Relaxed structures: P63/mmc V2AlC(10-10) on Fm-3m NdTe(100)

3 cells of V2AlC(10-10) on 6 of NdTe(100), with [1-210] along [011]; the film is strained by +3.8% and +2.7% in the plane and −1.1% along its normal. The learned potential PET-MAD placed the film on the substrate, for up to three pairs of terminations. DFT then relaxed up to 6 Å on each side of the interface, with the rest of the substrate held and the rest of the film rigid, and the same atoms of each slab alone.

The interface (30 Al, 30 C, 24 Nd, 24 Te and 60 V atoms), relaxed in r2SCAN+rVV10:
168
Lattice="8.9645 0 0 0 13.4468 0 0 0 38.4" pbc="T T F"
Te 0.004 -0.001 7.062
Te 4.486 -0.001 7.062
Te 0.004 4.481 7.062
Te 4.486 4.481 7.062
Te 0.004 8.964 7.062
Te 4.486 8.964 7.062
Nd 2.246 2.242 7.516
Nd 6.728 2.242 7.516
Nd 2.246 6.724 7.516
Nd 6.728 6.724 7.516
Nd 2.246 11.206 7.516
Nd 6.728 11.206 7.516
Nd 0 4.479 10.429
Nd 4.482 4.479 10.429
Nd 0 8.961 10.429
Nd 4.482 8.961 10.429
Nd 0 13.443 10.429
Nd 4.482 13.443 10.429
Te 2.242 2.238 10.609
Te 6.725 2.238 10.609
Te 2.242 6.72 10.609
Te 6.725 6.72 10.609
Te 2.242 11.202 10.609
Te 6.725 11.202 10.609
Te 0.018 8.963 13.619
Te 4.457 8.964 13.618
Nd 6.72 2.241 13.721
Nd 6.72 6.771 13.669
Nd 6.72 11.157 13.669
Te 4.48 0.005 13.778
Te 8.96 0.005 13.776
Nd 2.237 2.241 13.769
Te 4.48 4.476 13.773
Te 8.96 4.477 13.771
Nd 2.238 6.735 13.756
Nd 2.237 11.192 13.756
Te 6.718 6.515 16.724
Te 6.717 11.412 16.723
Nd 4.589 8.964 16.766
Nd 8.839 8.965 16.767
Te 2.237 2.246 17.015
Te 6.721 2.248 17
Te 2.232 6.636 17.005
Te 2.232 11.291 17.008
Nd 4.556 0.041 17.827
Nd 8.885 0.043 17.842
Nd 4.555 4.447 17.853
Nd 8.886 4.442 17.87
Al 2.225 8.983 19.221
V 6.702 6.781 19.415
V 6.702 11.188 19.417
Al 5.221 8.984 19.547
Al 8.175 8.984 19.544
V 0.819 6.836 19.584
V 3.618 6.825 19.58
V 0.82 11.134 19.588
V 3.618 11.144 19.583
C 5.181 5.587 20.013
C 8.222 5.591 20.016
C 5.182 12.385 20.009
C 8.221 12.382 20.012
C 2.215 5.485 20.079
C 2.216 12.485 20.079
V 6.701 4.58 20.898
V 6.701 13.393 20.895
V 0.719 4.548 20.976
V 3.716 4.547 20.972
V 0.718 13.424 20.971
V 3.716 13.425 20.967
Al 0.814 8.987 21.492
Al 3.622 8.987 21.497
Al 5.226 2.264 21.554
Al 8.175 2.264 21.555
Al 6.7 8.987 21.614
Al 2.218 2.263 21.657
V 5.194 6.769 21.788
V 8.206 6.77 21.79
V 5.194 11.206 21.788
V 8.205 11.205 21.79
V 2.217 6.757 21.872
V 2.217 11.218 21.873
C 0.716 5.586 22.618
C 3.72 5.585 22.616
C 6.7 5.596 22.576
C 0.715 12.39 22.617
C 3.72 12.391 22.616
C 6.7 12.38 22.575
V 5.216 0.038 23.423
V 8.183 0.038 23.423
V 5.216 4.491 23.423
V 8.184 4.491 23.424
V 2.218 0.055 23.454
V 2.219 4.473 23.455
Al 2.216 8.988 23.701
Al 5.158 8.989 23.693
Al 8.243 8.989 23.692
Al 0.705 2.265 24.142
Al 3.731 2.265 24.143
Al 6.7 2.265 24.146
V 0.724 6.751 24.244
V 3.711 6.751 24.242
V 6.7 6.758 24.214
V 0.723 11.226 24.244
V 3.711 11.226 24.242
V 6.699 11.219 24.215
C 2.218 5.626 25.072
C 5.206 5.626 25.072
C 8.194 5.626 25.072
C 2.217 12.35 25.073
C 5.205 12.35 25.073
C 8.193 12.35 25.073
V 0.724 0.027 25.891
V 3.712 0.027 25.891
V 6.7 0.027 25.891
V 0.726 4.506 25.892
V 3.714 4.506 25.892
V 6.702 4.506 25.892
Al 0.723 8.986 25.938
Al 3.711 8.986 25.938
Al 6.699 8.986 25.938
Al 2.216 2.261 26.625
Al 5.204 2.261 26.625
Al 8.192 2.261 26.625
V 2.218 6.764 26.695
V 5.206 6.764 26.695
V 8.194 6.764 26.695
V 2.219 11.214 26.696
V 5.207 11.214 26.696
V 8.195 11.214 26.696
C 0.725 5.655 27.509
C 3.713 5.655 27.509
C 6.701 5.655 27.509
C 0.724 12.321 27.509
C 3.713 12.321 27.509
C 6.701 12.321 27.509
V 2.219 0.047 28.317
V 5.207 0.047 28.317
V 8.195 0.047 28.317
V 2.221 4.48 28.314
V 5.209 4.48 28.314
V 8.197 4.48 28.314
Al 2.218 8.986 28.425
Al 5.207 8.986 28.425
Al 8.195 8.986 28.425
Al 0.724 2.262 28.989
Al 3.712 2.262 28.989
Al 6.7 2.262 28.989
V 0.727 6.691 29.16
V 3.716 6.691 29.16
V 6.704 6.691 29.16
V 0.726 11.276 29.157
V 3.715 11.276 29.157
V 6.703 11.276 29.157
C 2.222 5.703 30.069
C 5.21 5.703 30.069
C 8.198 5.703 30.069
C 2.221 12.265 30.068
C 5.21 12.265 30.068
C 8.198 12.265 30.068
V 0.731 0.057 30.532
V 3.719 0.057 30.532
V 6.707 0.057 30.532
V 0.731 4.461 30.526
V 3.719 4.461 30.526
V 6.707 4.461 30.526
Al 2.217 2.256 31.271
Al 5.206 2.256 31.271
Al 8.194 2.256 31.271

The strained slab of P63/mmc V2AlC(10-10) alone (30 Al, 30 C and 60 V atoms), relaxed in r2SCAN+rVV10:
120
Lattice="8.9645 0 0 0 13.4468 0 0 0 25.6" pbc="T T F"
Al 2.211 8.988 6.54
Al 5.199 8.988 6.539
Al 8.188 8.988 6.54
V 0.718 6.826 7.341
V 3.707 6.826 7.341
V 6.695 6.826 7.341
V 0.718 11.15 7.342
V 3.706 11.15 7.342
V 6.694 11.15 7.342
C 2.212 5.563 7.78
C 5.2 5.563 7.78
C 8.188 5.563 7.78
C 2.211 12.413 7.78
C 5.199 12.413 7.78
C 8.187 12.413 7.78
V 0.717 4.567 8.686
V 3.705 4.567 8.686
V 6.693 4.567 8.686
V 0.716 13.41 8.686
V 3.705 13.41 8.686
V 6.693 13.41 8.686
Al 0.716 8.988 8.925
Al 3.704 8.988 8.925
Al 6.692 8.988 8.925
Al 2.211 2.265 9.391
Al 5.199 2.265 9.391
Al 8.187 2.265 9.391
V 2.209 6.771 9.555
V 5.197 6.771 9.555
V 8.186 6.771 9.555
V 2.209 11.206 9.556
V 5.198 11.206 9.556
V 8.186 11.206 9.556
C 0.716 5.6 10.354
C 3.704 5.6 10.354
C 6.693 5.6 10.354
C 0.716 12.377 10.355
C 3.704 12.377 10.355
C 6.692 12.377 10.355
V 2.21 0.041 11.165
V 5.198 0.041 11.165
V 8.186 0.041 11.165
V 2.211 4.489 11.165
V 5.199 4.489 11.165
V 8.187 4.489 11.165
Al 2.21 8.989 11.272
Al 5.198 8.989 11.272
Al 8.186 8.989 11.272
Al 0.716 2.266 11.892
Al 3.704 2.266 11.892
Al 6.692 2.266 11.892
V 0.716 6.752 11.97
V 3.704 6.752 11.97
V 6.692 6.752 11.97
V 0.715 11.226 11.971
V 3.703 11.226 11.971
V 6.692 11.226 11.971
C 2.21 5.627 12.801
C 5.199 5.627 12.801
C 8.187 5.627 12.801
C 2.209 12.351 12.802
C 5.197 12.351 12.802
C 8.185 12.351 12.802
V 0.716 0.028 13.62
V 3.704 0.028 13.62
V 6.692 0.028 13.62
V 0.718 4.506 13.62
V 3.706 4.506 13.62
V 6.694 4.506 13.62
Al 0.715 8.986 13.667
Al 3.704 8.986 13.667
Al 6.692 8.986 13.667
Al 2.208 2.262 14.354
Al 5.196 2.262 14.354
Al 8.184 2.262 14.354
V 2.21 6.765 14.424
V 5.198 6.765 14.424
V 8.186 6.765 14.424
V 2.211 11.214 14.425
V 5.199 11.214 14.425
V 8.187 11.214 14.425
C 0.717 5.656 15.238
C 3.705 5.656 15.238
C 6.693 5.656 15.238
C 0.717 12.321 15.238
C 3.705 12.321 15.238
C 6.693 12.321 15.238
V 2.211 0.048 16.046
V 5.199 0.048 16.046
V 8.188 0.048 16.046
V 2.213 4.48 16.043
V 5.201 4.48 16.043
V 8.189 4.48 16.043
Al 2.211 8.987 16.154
Al 5.199 8.987 16.154
Al 8.187 8.987 16.154
Al 0.716 2.262 16.718
Al 3.704 2.262 16.718
Al 6.692 2.262 16.718
V 0.72 6.692 16.889
V 3.708 6.692 16.889
V 6.696 6.692 16.889
V 0.719 11.277 16.885
V 3.707 11.277 16.885
V 6.695 11.277 16.885
C 2.214 5.704 17.798
C 5.202 5.704 17.798
C 8.19 5.704 17.798
C 2.214 12.266 17.797
C 5.202 12.266 17.797
C 8.19 12.266 17.797
V 0.723 0.058 18.261
V 3.712 0.058 18.261
V 6.7 0.058 18.261
V 0.723 4.462 18.255
V 3.711 4.462 18.255
V 6.699 4.462 18.255
Al 2.21 2.257 19
Al 5.198 2.257 19
Al 8.186 2.257 19
